Relaxed structures: P63/mmc Ta2AlC(0001) on Pmc21 AlGaN2(010) [wurtzite (10-10)]

10 cells of Ta2AlC(0001) on 5 of AlGaN2(010), with [14-50] along [201]; the film is strained by +1.6% and −3.5% in the plane and +1.1% along its normal. The learned potential PET-MAD placed the film on the substrate, for up to three pairs of terminations. DFT then relaxed up to 6 Å on each side of the interface, with the rest of the substrate held and the rest of the film rigid, and the same atoms of each slab alone.

The interface (60 Al, 20 C, 40 Ga, 80 N and 40 Ta atoms), relaxed in r2SCAN+rVV10:
240
Lattice="-6.2829 5.0877 0 -3.1415 -10.1755 0 0 0 48" pbc="T T F"
N -3.141 -8.211 7.077
N -6.283 -3.123 7.077
N -3.141 -3.123 7.077
N -6.283 1.965 7.077
N -3.141 1.965 7.077
Ga -3.142 -10.006 7.291
Ga -6.283 -4.918 7.291
Ga -3.142 -4.918 7.291
Ga -6.283 0.17 7.291
Ga -3.142 0.17 7.291
Al -4.711 -7.644 7.84
Al -7.853 -2.557 7.84
Al -4.711 -2.557 7.84
Al -1.57 -2.557 7.84
Al -4.711 2.531 7.84
N -7.853 -5.753 7.946
N -4.712 -5.753 7.946
N -7.853 -0.666 7.946
N -4.712 -0.666 7.946
N -1.57 -0.666 7.946
N -4.713 -8.281 9.681
N -7.854 -3.193 9.681
N -4.713 -3.193 9.681
N -1.571 -3.193 9.681
N -4.713 1.895 9.681
Al -7.854 -5.076 9.765
Al -4.712 -5.076 9.765
Al -1.571 -5.076 9.765
Al -4.712 0.012 9.765
Al -1.571 0.012 9.765
Ga -3.142 -7.645 10.609
N -6.283 -5.677 10.591
N -3.142 -5.677 10.591
Ga -6.283 -2.557 10.609
Ga -3.142 -2.557 10.609
N -6.283 -0.589 10.591
N -3.142 -0.589 10.591
Ga -6.283 2.53 10.609
Ga -3.142 2.53 10.609
N -6.283 4.499 10.591
Ga -3.142 -10.173 12.449
Ga -6.283 -5.086 12.449
Ga -3.142 -5.086 12.449
Ga -6.283 0.002 12.449
Ga -3.141 0.002 12.449
N -3.142 -8.212 12.478
N -6.283 -3.124 12.478
N -3.142 -3.124 12.478
N -6.283 1.963 12.478
N -3.142 1.963 12.478
Al -4.712 -7.631 13.35
Al -7.854 -2.544 13.35
Al -4.712 -2.544 13.35
Al -1.571 -2.544 13.35
Al -4.712 2.544 13.35
N -7.854 -5.743 13.387
N -4.712 -5.743 13.387
N -7.854 -0.655 13.387
N -4.712 -0.655 13.387
N -1.571 -0.655 13.387
N -4.712 -8.287 15.115
N -7.854 -3.199 15.115
N -4.712 -3.199 15.115
N -1.571 -3.199 15.115
N -4.712 1.889 15.115
Al -7.854 -5.088 15.152
Al -4.712 -5.088 15.152
Al -1.571 -5.088 15.152
Al -4.712 0 15.152
Al -1.571 0 15.152
N -6.283 -5.668 16.024
N -3.141 -5.668 16.024
N -6.283 -0.58 16.024
N -3.142 -0.58 16.024
N -6.283 4.507 16.024
Ga -6.283 -7.629 16.053
Ga -3.141 -7.629 16.053
Ga -6.283 -2.542 16.053
Ga -3.142 -2.542 16.053
Ga -6.283 2.546 16.053
Ga -3.142 -10.173 17.884
N -3.142 -8.212 17.913
Ga -6.283 -5.086 17.884
Ga -3.142 -5.086 17.884
N -6.283 -3.124 17.913
N -3.142 -3.124 17.913
Ga -6.283 0.002 17.884
Ga -3.141 0.002 17.884
N -6.283 1.963 17.913
N -3.142 1.963 17.913
Al -4.712 -7.631 18.785
N -7.854 -5.743 18.822
N -4.712 -5.743 18.822
Al -7.854 -2.544 18.785
Al -4.712 -2.544 18.785
Al -1.571 -2.544 18.785
N -7.854 -0.655 18.822
N -4.712 -0.655 18.822
N -1.571 -0.655 18.822
Al -4.712 2.544 18.785
N -4.712 -8.287 20.55
N -7.854 -3.199 20.55
N -4.712 -3.199 20.55
N -1.571 -3.199 20.55
N -4.712 1.889 20.55
Al -7.854 -5.088 20.587
Al -4.712 -5.088 20.587
Al -1.571 -5.088 20.587
Al -4.712 0 20.587
Al -1.571 0 20.587
Ga -6.283 -7.629 21.488
Ga -3.141 -7.629 21.488
N -6.283 -5.668 21.459
N -3.141 -5.668 21.459
Ga -6.283 -2.542 21.488
Ga -3.142 -2.542 21.488
N -6.283 -0.58 21.459
N -3.142 -0.58 21.459
Ga -6.283 2.546 21.488
N -6.283 4.507 21.459
Ga -3.146 -10.167 23.324
N -3.143 -8.208 23.335
Ga -6.257 -5.077 23.324
Ga -3.147 -5.086 23.338
N -6.284 -3.113 23.325
N -3.158 -3.134 23.316
Ga -6.297 0 23.343
Ga -3.162 0.009 23.318
N -6.303 1.951 23.323
N -3.161 1.962 23.326
Al -4.726 -7.634 24.192
N -7.836 -5.751 24.214
Al -7.854 -2.531 24.204
Al -4.714 -2.539 24.191
Al -1.594 -2.549 24.169
N -1.597 -0.675 24.234
Al -4.737 2.549 24.181
N -4.686 -5.747 24.327
N -4.724 -0.641 24.314
N -7.874 -0.635 24.351
N -4.789 -8.379 25.869
N -7.779 -3.253 25.9
N -4.708 -3.238 25.904
N -1.622 -3.146 25.929
N -4.816 1.933 25.941
Al -7.738 -5.145 25.984
Al -1.662 -0.064 26.009
Al -4.682 -5.127 26.147
Al -1.581 -5.032 26.136
Al -4.767 0.072 26.088
N -6.253 4.702 26.82
Ga -3.141 -8.311 26.923
N -6.251 -5.778 26.948
Ga -6.258 -2.552 26.906
Ga -3.215 -2.593 26.933
Ga -3.18 2.423 26.902
Ga -6.375 2.659 26.938
N -6.284 -0.515 27.06
N -3.209 -0.51 27.095
N -3.098 -5.425 27.439
Ta -4.8 -1.126 28.98
Ta -7.512 -0.242 29.036
Ta -6.058 4.902 29.003
Ta -6.316 -6.217 29.077
Ta -4.007 -4.26 29.129
Ta -2.575 0.838 29.075
Ta -3.446 -7.231 29.212
Ta -6.911 -3.221 29.333
Ta -1.834 -2.187 29.257
Ta -5.314 1.91 29.269
C -3.985 -8.986 30.346
C -3.065 -0.838 30.325
C -4.626 -5.904 30.388
C -7.458 -4.946 30.393
C -2.375 -3.913 30.376
C -5.184 -2.847 30.376
C -8.048 -1.833 30.424
C -5.849 0.173 30.368
C -3.616 2.225 30.416
C -6.449 3.242 30.449
Ta -5.718 -4.571 31.649
Ta -5.092 -7.616 31.651
Ta -2.896 -5.569 31.667
Ta -8.592 -3.57 31.663
Ta -3.537 -2.507 31.653
Ta -6.344 -1.497 31.655
Ta -1.342 -0.482 31.66
Ta -4.14 0.509 31.651
Ta -6.997 1.517 31.668
Ta -4.778 3.588 31.681
Al -3.388 -7.274 33.904
Al -6.215 -6.256 33.904
Al -9.043 -5.238 33.904
Al -4.016 -4.221 33.904
Al -6.843 -3.203 33.904
Al -1.817 -2.186 33.904
Al -4.644 -1.168 33.904
Al -7.472 -0.151 33.904
Al -2.446 0.867 33.904
Al -5.273 1.885 33.904
Ta -5.09 -7.617 36.147
Ta -2.891 -5.582 36.147
Ta -5.719 -4.564 36.147
Ta -8.546 -3.546 36.147
Ta -3.52 -2.529 36.147
Ta -6.347 -1.511 36.147
Ta -1.321 -0.494 36.147
Ta -4.148 0.524 36.147
Ta -6.975 1.541 36.147
Ta -4.776 3.576 36.147
C -3.95 -8.976 37.426
C -4.579 -5.924 37.426
C -7.406 -4.906 37.426
C -2.38 -3.888 37.426
C -5.207 -2.871 37.426
C -8.034 -1.853 37.426
C -3.008 -0.836 37.426
C -5.835 0.182 37.426
C -3.636 2.217 37.426
C -6.463 3.234 37.426
Ta -3.442 -7.282 38.69
Ta -6.269 -6.264 38.69
Ta -9.097 -5.247 38.69
Ta -4.07 -4.229 38.69
Ta -6.897 -3.211 38.69
Ta -1.871 -2.194 38.69
Ta -4.699 -1.176 38.69
Ta -7.526 -0.159 38.69
Ta -2.499 0.859 38.69
Ta -5.327 1.876 38.69
Al -5.121 -7.621 40.924
Al -2.922 -5.586 40.924
Al -5.749 -4.569 40.924
Al -8.577 -3.551 40.924
Al -3.55 -2.534 40.924
Al -6.378 -1.516 40.924
Al -1.351 -0.498 40.924
Al -4.179 0.519 40.924
Al -7.006 1.537 40.924
Al -4.807 3.572 40.924

The strained slab of P63/mmc Ta2AlC(0001) alone (20 Al, 20 C and 40 Ta atoms), relaxed in r2SCAN+rVV10:
80
Lattice="-6.2829 5.0877 0 -3.1415 -10.1755 0 0 0 25.6" pbc="T T F"
Ta -3.54 -7.157 6.952
Ta -6.367 -6.139 6.952
Ta -9.194 -5.122 6.952
Ta -4.168 -4.104 6.952
Ta -6.995 -3.087 6.952
Ta -1.969 -2.069 6.952
Ta -4.796 -1.051 6.952
Ta -7.624 -0.034 6.952
Ta -2.597 0.984 6.952
Ta -5.425 2.001 6.952
C -4.045 -8.857 8.169
C -4.673 -5.805 8.169
C -7.501 -4.787 8.169
C -2.474 -3.77 8.169
C -5.302 -2.752 8.169
C -8.129 -1.735 8.169
C -3.103 -0.717 8.169
C -5.93 0.3 8.169
C -3.731 2.336 8.169
C -6.558 3.353 8.169
Ta -5.182 -7.503 9.442
Ta -2.983 -5.468 9.442
Ta -5.811 -4.451 9.442
Ta -8.638 -3.433 9.442
Ta -3.612 -2.416 9.442
Ta -6.439 -1.398 9.442
Ta -1.413 -0.38 9.442
Ta -4.24 0.637 9.442
Ta -7.067 1.655 9.442
Ta -4.868 3.69 9.442
Al -3.474 -7.153 11.69
Al -6.301 -6.135 11.69
Al -9.129 -5.117 11.69
Al -4.102 -4.1 11.69
Al -6.929 -3.082 11.69
Al -1.903 -2.065 11.69
Al -4.731 -1.047 11.69
Al -7.558 -0.03 11.69
Al -2.531 0.988 11.69
Al -5.359 2.005 11.69
Ta -5.176 -7.496 13.932
Ta -2.977 -5.461 13.932
Ta -5.805 -4.443 13.932
Ta -8.632 -3.426 13.932
Ta -3.606 -2.408 13.932
Ta -6.433 -1.391 13.932
Ta -1.407 -0.373 13.932
Ta -4.234 0.645 13.932
Ta -7.061 1.662 13.932
Ta -4.862 3.697 13.932
C -4.036 -8.855 15.211
C -4.665 -5.803 15.211
C -7.492 -4.785 15.211
C -2.466 -3.768 15.211
C -5.293 -2.75 15.211
C -8.12 -1.733 15.211
C -3.094 -0.715 15.211
C -5.921 0.303 15.211
C -3.722 2.338 15.211
C -6.549 3.355 15.211
Ta -3.528 -7.161 16.475
Ta -6.355 -6.143 16.475
Ta -9.183 -5.126 16.475
Ta -4.156 -4.108 16.475
Ta -6.983 -3.091 16.475
Ta -1.957 -2.073 16.475
Ta -4.785 -1.056 16.475
Ta -7.612 -0.038 16.475
Ta -2.586 0.98 16.475
Ta -5.413 1.997 16.475
Al -5.207 -7.5 18.709
Al -3.008 -5.465 18.709
Al -5.835 -4.448 18.709
Al -8.663 -3.43 18.709
Al -3.636 -2.413 18.709
Al -6.464 -1.395 18.709
Al -1.437 -0.378 18.709
Al -4.265 0.64 18.709
Al -7.092 1.658 18.709
Al -4.893 3.693 18.709

The interface (60 Al, 20 C, 40 Ga, 80 N and 40 Ta atoms), relaxed in r2SCAN+rVV10:
240
Lattice="-6.2829 5.0877 0 -3.1415 -10.1755 0 0 0 48" pbc="T T F"
N -3.141 -8.211 7.123
N -6.283 -3.123 7.123
N -3.141 -3.123 7.123
N -6.283 1.965 7.123
N -3.141 1.965 7.123
Ga -3.142 -10.006 7.337
Ga -6.283 -4.918 7.337
Ga -3.142 -4.918 7.337
Ga -6.283 0.17 7.337
Ga -3.142 0.17 7.337
Al -4.711 -7.644 7.886
Al -7.853 -2.557 7.886
Al -4.711 -2.557 7.886
Al -1.57 -2.557 7.886
Al -4.711 2.531 7.886
N -7.853 -5.753 7.992
N -4.712 -5.753 7.992
N -7.853 -0.666 7.992
N -4.712 -0.666 7.992
N -1.57 -0.666 7.992
N -4.713 -8.281 9.727
N -7.854 -3.193 9.727
N -4.713 -3.193 9.727
N -1.571 -3.193 9.727
N -4.713 1.895 9.727
Al -7.854 -5.076 9.811
Al -4.712 -5.076 9.811
Al -1.571 -5.076 9.811
Al -4.712 0.012 9.811
Al -1.571 0.012 9.811
N -6.283 -5.677 10.637
N -3.142 -5.677 10.637
N -6.283 -0.589 10.637
N -3.142 -0.589 10.637
N -6.283 4.499 10.637
Ga -3.142 -7.645 10.655
Ga -6.283 -2.557 10.655
Ga -3.142 -2.557 10.655
Ga -6.283 2.53 10.655
Ga -3.142 2.53 10.655
Ga -3.142 -10.173 12.495
N -3.142 -8.212 12.524
Ga -6.283 -5.086 12.495
Ga -3.142 -5.086 12.495
N -6.283 -3.124 12.524
N -3.142 -3.124 12.524
Ga -6.283 0.002 12.495
Ga -3.141 0.002 12.495
N -6.283 1.963 12.524
N -3.142 1.963 12.524
Al -4.712 -7.631 13.396
N -7.854 -5.743 13.433
N -4.712 -5.743 13.433
Al -7.854 -2.544 13.396
Al -4.712 -2.544 13.396
Al -1.571 -2.544 13.396
N -7.854 -0.655 13.433
N -4.712 -0.655 13.433
N -1.571 -0.655 13.433
Al -4.712 2.544 13.396
N -4.712 -8.287 15.161
Al -7.854 -5.088 15.198
Al -4.712 -5.088 15.198
Al -1.571 -5.088 15.198
N -7.854 -3.199 15.161
N -4.712 -3.199 15.161
N -1.571 -3.199 15.161
Al -4.712 0 15.198
Al -1.571 0 15.198
N -4.712 1.889 15.161
Ga -6.283 -7.629 16.099
Ga -3.141 -7.629 16.099
N -6.283 -5.668 16.07
N -3.141 -5.668 16.07
Ga -6.283 -2.542 16.099
Ga -3.142 -2.542 16.099
N -6.283 -0.58 16.07
N -3.142 -0.58 16.07
Ga -6.283 2.546 16.099
N -6.283 4.507 16.07
Ga -3.142 -10.173 17.93
Ga -6.283 -5.086 17.93
Ga -3.142 -5.086 17.93
Ga -6.283 0.002 17.93
Ga -3.141 0.002 17.93
N -3.142 -8.212 17.959
N -6.283 -3.124 17.959
N -3.142 -3.124 17.959
N -6.283 1.963 17.959
N -3.142 1.963 17.959
Al -4.712 -7.631 18.831
Al -7.854 -2.544 18.831
Al -4.712 -2.544 18.831
Al -1.571 -2.544 18.831
Al -4.712 2.544 18.831
N -7.854 -5.743 18.868
N -4.712 -5.743 18.868
N -7.854 -0.655 18.868
N -4.712 -0.655 18.868
N -1.571 -0.655 18.868
N -4.712 -8.287 20.596
Al -7.854 -5.088 20.633
Al -4.712 -5.088 20.633
Al -1.571 -5.088 20.633
N -7.854 -3.199 20.596
N -4.712 -3.199 20.596
N -1.571 -3.199 20.596
Al -4.712 0 20.633
Al -1.571 0 20.633
N -4.712 1.889 20.596
Ga -6.283 -7.629 21.534
Ga -3.141 -7.629 21.534
N -6.283 -5.668 21.505
N -3.141 -5.668 21.505
Ga -6.283 -2.542 21.534
Ga -3.142 -2.542 21.534
N -6.283 -0.58 21.505
N -3.142 -0.58 21.505
Ga -6.283 2.546 21.534
N -6.283 4.507 21.505
N -3.138 -8.222 23.379
Ga -6.277 -5.09 23.387
Ga -3.143 -5.095 23.374
N -6.279 -3.135 23.372
N -3.135 -3.139 23.371
Ga -6.287 0 23.366
Ga -3.146 0.004 23.357
N -6.277 1.96 23.379
N -3.133 1.962 23.371
Ga -6.281 5.084 23.38
Al -4.707 -7.637 24.239
Al -7.848 -2.562 24.237
Al -4.706 -2.553 24.227
Al -1.568 -2.547 24.236
Al -4.7 2.556 24.226
N -7.852 -0.671 24.32
N -4.715 -0.661 24.303
N -1.587 -0.661 24.307
N -4.705 -5.752 24.353
N -7.849 -5.739 24.351
N -4.705 -8.329 25.976
N -7.819 -3.252 25.979
N -4.708 -3.23 25.955
N -1.575 -3.214 25.977
N -4.66 1.902 25.954
Al -1.576 -5.1 26.094
Al -4.717 0.022 26.063
Al -1.625 -0.039 26.09
Al -7.848 -5.141 26.167
Al -4.678 -5.114 26.154
Ga -3.118 -7.776 26.932
Ga -3.15 -2.588 26.93
Ga -6.261 -2.532 26.915
N -3.205 -0.587 27.024
N -6.274 -0.442 27.011
Ga -6.256 2.432 26.952
Ga -3.111 2.492 26.987
N -6.374 4.452 27.008
N -3.083 -5.79 27.06
N -6.236 -5.658 27.116
Al -6.361 0.366 28.829
Al -0.523 -0.841 28.883
Al -3.483 -0.349 28.919
Al -2.796 -5.97 28.969
Al -5.968 -5.409 29.032
Al -4.949 -8.28 29.221
Al -8.253 -3.745 29.235
Al -3.305 -3.279 29.228
Al -4.662 2.5 29.186
Al -5.912 -2.455 29.278
Ta -7.185 -0.914 31.235
Ta -3.749 -4.956 31.299
Ta -1.433 -2.926 31.28
Ta -4.303 -1.901 31.348
Ta -2.078 0.112 31.26
Ta -4.926 1.061 31.331
Ta -5.537 4.195 31.255
Ta -3.107 -7.974 31.442
Ta -5.914 -7.003 31.381
Ta -6.548 -3.964 31.409
C -2.013 -4.618 32.519
C -2.593 -1.588 32.542
C -6.054 2.478 32.55
C -3.561 -9.734 32.584
C -4.232 -6.626 32.631
C -7.043 -5.649 32.639
C -4.832 -3.597 32.61
C -7.663 -2.58 32.619
C -5.483 -0.582 32.577
C -3.25 1.448 32.589
Ta -3.122 -3.267 33.831
Ta -0.922 -1.248 33.834
Ta -3.747 -0.236 33.845
Ta -6.599 0.786 33.83
Ta -4.725 -8.373 33.871
Ta -2.51 -6.294 33.851
Ta -5.34 -5.294 33.882
Ta -8.179 -4.29 33.881
Ta -5.972 -2.241 33.865
Ta -4.412 2.816 33.86
Al -2.99 -8.017 36.094
Al -5.817 -7 36.094
Al -3.618 -4.965 36.094
Al -6.446 -3.947 36.094
Al -1.419 -2.93 36.094
Al -4.247 -1.912 36.094
Al -7.074 -0.894 36.094
Al -2.048 0.123 36.094
Al -4.875 1.141 36.094
Al -5.503 4.193 36.094
Ta -4.692 -8.364 38.315
Ta -2.493 -6.329 38.315
Ta -5.321 -5.311 38.315
Ta -8.148 -4.294 38.315
Ta -3.122 -3.276 38.315
Ta -5.949 -2.259 38.315
Ta -0.923 -1.241 38.315
Ta -3.75 -0.224 38.315
Ta -6.577 0.794 38.315
Ta -4.378 2.829 38.315
C -3.556 -9.722 39.602
C -4.184 -6.67 39.602
C -7.011 -5.652 39.602
C -1.985 -4.635 39.602
C -4.812 -3.617 39.602
C -7.64 -2.599 39.602
C -2.614 -1.582 39.602
C -5.441 -0.564 39.602
C -3.242 1.471 39.602
C -6.069 2.488 39.602
Ta -3.034 -8.027 40.893
Ta -5.862 -7.01 40.893
Ta -3.663 -4.975 40.893
Ta -6.49 -3.957 40.893
Ta -1.464 -2.94 40.893
Ta -4.291 -1.922 40.893
Ta -7.118 -0.905 40.893
Ta -2.092 0.113 40.893
Ta -4.919 1.131 40.893
Ta -5.547 4.183 40.893

The strained slab of P63/mmc Ta2AlC(0001) alone (20 Al, 20 C and 40 Ta atoms), relaxed in r2SCAN+rVV10:
80
Lattice="-6.2829 5.0877 0 -3.1415 -10.1755 0 0 0 25.6" pbc="T T F"
Al -4.77 -8.381 6.923
Al -2.57 -6.346 6.923
Al -5.398 -5.328 6.923
Al -8.225 -4.311 6.923
Al -3.199 -3.293 6.923
Al -6.026 -2.276 6.923
Al -1 -1.258 6.923
Al -3.827 -0.24 6.923
Al -6.654 0.777 6.923
Al -4.455 2.812 6.923
Ta -3.073 -8.031 9.156
Ta -5.901 -7.013 9.156
Ta -3.701 -4.978 9.156
Ta -6.529 -3.96 9.156
Ta -1.502 -2.943 9.156
Ta -4.33 -1.925 9.156
Ta -7.157 -0.908 9.156
Ta -2.131 0.11 9.156
Ta -4.958 1.127 9.156
Ta -5.586 4.18 9.156
C -3.576 -9.731 10.418
C -4.204 -6.678 10.418
C -7.032 -5.661 10.418
C -2.005 -4.643 10.418
C -4.833 -3.626 10.418
C -7.66 -2.608 10.418
C -2.634 -1.591 10.418
C -5.461 -0.573 10.418
C -3.262 1.462 10.418
C -6.089 2.48 10.418
Ta -4.713 -8.371 11.69
Ta -2.514 -6.336 11.69
Ta -5.341 -5.319 11.69
Ta -8.168 -4.301 11.69
Ta -3.142 -3.284 11.69
Ta -5.97 -2.266 11.69
Ta -0.943 -1.248 11.69
Ta -3.77 -0.231 11.69
Ta -6.598 0.787 11.69
Ta -4.399 2.822 11.69
Al -3.002 -8.029 13.913
Al -5.83 -7.012 13.913
Al -3.631 -4.976 13.913
Al -6.458 -3.959 13.913
Al -1.432 -2.941 13.913
Al -4.259 -1.924 13.913
Al -7.086 -0.906 13.913
Al -2.06 0.111 13.913
Al -4.887 1.129 13.913
Al -5.516 4.181 13.913
Ta -4.705 -8.376 16.135
Ta -2.506 -6.341 16.135
Ta -5.333 -5.323 16.135
Ta -8.16 -4.306 16.135
Ta -3.134 -3.288 16.135
Ta -5.962 -2.27 16.135
Ta -0.935 -1.253 16.135
Ta -3.763 -0.235 16.135
Ta -6.59 0.782 16.135
Ta -4.391 2.817 16.135
C -3.568 -9.734 17.421
C -4.197 -6.681 17.421
C -7.024 -5.664 17.421
C -1.998 -4.646 17.421
C -4.825 -3.629 17.421
C -7.652 -2.611 17.421
C -2.626 -1.594 17.421
C -5.453 -0.576 17.421
C -3.254 1.459 17.421
C -6.082 2.477 17.421
Ta -3.047 -8.039 18.712
Ta -5.874 -7.022 18.712
Ta -3.675 -4.987 18.712
Ta -6.502 -3.969 18.712
Ta -1.476 -2.951 18.712
Ta -4.303 -1.934 18.712
Ta -7.131 -0.916 18.712
Ta -2.104 0.101 18.712
Ta -4.932 1.119 18.712
Ta -5.56 4.171 18.712
